Relaxed structures: Ag(001) on Mo2C(111) (ζ-Fe2N structure)

The metal film is strained to fit the substrate, and the learned potential PET-MAD placed it. DFT then relaxed the substrate's upper half and the film's two nearest planes, with the rest of the film rigid.

The substrate's slab alone (24 C and 48 Mo atoms), relaxed in r2SCAN+rVV10:
72
Lattice="3.8483 6.9775 0 -10.1912 6.9775 0 0 0 27.48" pbc="T T F"
Mo -7.443 7.814 5.5
Mo -0.423 7.814 5.5
C -2.832 2.102 6.064
C -4.445 5.329 6.086
C 2.575 5.329 6.086
Mo -4.638 7.441 6.064
Mo 2.382 7.441 6.064
C -6.003 9.079 6.064
Mo -2.413 5.487 6.278
Mo -5.585 12.465 6.278
Mo -6.471 5.262 6.609
Mo 0.549 5.262 6.609
C 0.608 3.217 6.891
Mo -4.332 3.382 6.91
C -2.564 10.195 6.891
Mo -7.503 10.36 6.91
C -7.948 6.743 7.039
C -0.928 6.743 7.039
Mo -1.437 3.144 7.264
Mo -4.608 10.121 7.264
Mo -9.464 8.181 7.472
Mo -2.444 8.181 7.472
Mo -6.464 7.887 8.03
Mo 0.555 7.887 8.03
Mo -4.332 6.031 8.271
Mo 2.688 6.031 8.271
Mo -1.433 5.739 8.809
Mo -4.605 12.717 8.809
Mo 0.778 3.809 9.06
Mo -2.394 10.787 9.06
C -1.3 3.682 9.286
C -9.906 7.17 9.286
C -2.886 7.17 9.286
C -4.472 10.659 9.286
Mo -3.379 3.549 9.51
Mo -6.55 10.526 9.51
Mo -1.112 1.666 9.886
Mo -4.284 8.643 9.886
C -4.833 4.955 10.084
C 2.187 4.955 10.084
C -6.38 8.507 10.08
C 0.64 8.507 10.08
Mo -8.471 8.344 10.326
Mo -1.451 8.344 10.326
Mo -6.247 6.443 10.541
Mo 0.773 6.443 10.541
Mo -3.374 6.126 11.071
Mo -6.545 13.104 11.071
Mo -1.236 4.291 11.323
Mo -4.407 11.268 11.323
Mo -5.257 3.983 11.906
Mo 1.763 3.983 11.906
Mo -6.258 9.029 12.103
Mo 0.762 9.029 12.103
C -6.771 5.434 12.306
C 0.249 5.434 12.306
Mo -0.192 1.814 12.451
Mo -3.364 8.792 12.451
C -8.301 8.95 12.482
C -1.281 8.95 12.482
Mo -8.248 6.905 12.749
Mo -1.228 6.905 12.749
Mo -5.283 6.684 13.075
Mo 1.736 6.684 13.075
C -1.685 3.109 13.291
Mo -3.065 4.732 13.288
C -3.254 6.839 13.262
C 3.765 6.839 13.262
C -4.857 10.086 13.291
Mo -6.236 11.71 13.288
Mo -0.244 4.371 13.855
Mo -3.416 11.349 13.855

The strained film alone (48 Ag atoms), relaxed in r2SCAN+rVV10:
48
Lattice="3.8483 6.9775 0 -10.1912 6.9775 0 0 0 27.48" pbc="T T F"
Ag -0.722 0.968 15.758
Ag -4.119 3.294 15.758
Ag -1.459 3.875 15.758
Ag 1.202 4.457 15.758
Ag -7.516 5.62 15.758
Ag -4.856 6.201 15.758
Ag -2.195 6.783 15.758
Ag 0.465 7.364 15.758
Ag -8.253 8.527 15.758
Ag -5.592 9.109 15.758
Ag -2.932 9.69 15.758
Ag -6.329 12.016 15.758
Ag -2.42 2.131 17.783
Ag 0.24 2.713 17.783
Ag -5.817 4.457 17.783
Ag -3.157 5.039 17.783
Ag -0.496 5.62 17.783
Ag 2.165 6.202 17.783
Ag -9.214 6.783 17.783
Ag -6.554 7.364 17.783
Ag -3.893 7.946 17.783
Ag -1.233 8.527 17.783
Ag -7.29 10.272 17.783
Ag -4.63 10.853 17.783
Ag -0.719 0.97 19.838
Ag -4.116 3.296 19.838
Ag -1.456 3.878 19.838
Ag 1.205 4.459 19.838
Ag -7.513 5.622 19.838
Ag -4.853 6.204 19.838
Ag -2.192 6.785 19.838
Ag 0.468 7.366 19.838
Ag -8.25 8.529 19.838
Ag -5.589 9.111 19.838
Ag -2.929 9.692 19.838
Ag -6.326 12.018 19.838
Ag -2.418 2.133 21.876
Ag 0.243 2.715 21.876
Ag -5.815 4.459 21.876
Ag -3.154 5.04 21.876
Ag -0.494 5.622 21.876
Ag 2.167 6.204 21.876
Ag -9.212 6.785 21.876
Ag -6.551 7.366 21.876
Ag -3.891 7.948 21.876
Ag -1.23 8.529 21.876
Ag -7.288 10.274 21.876
Ag -4.627 10.855 21.876
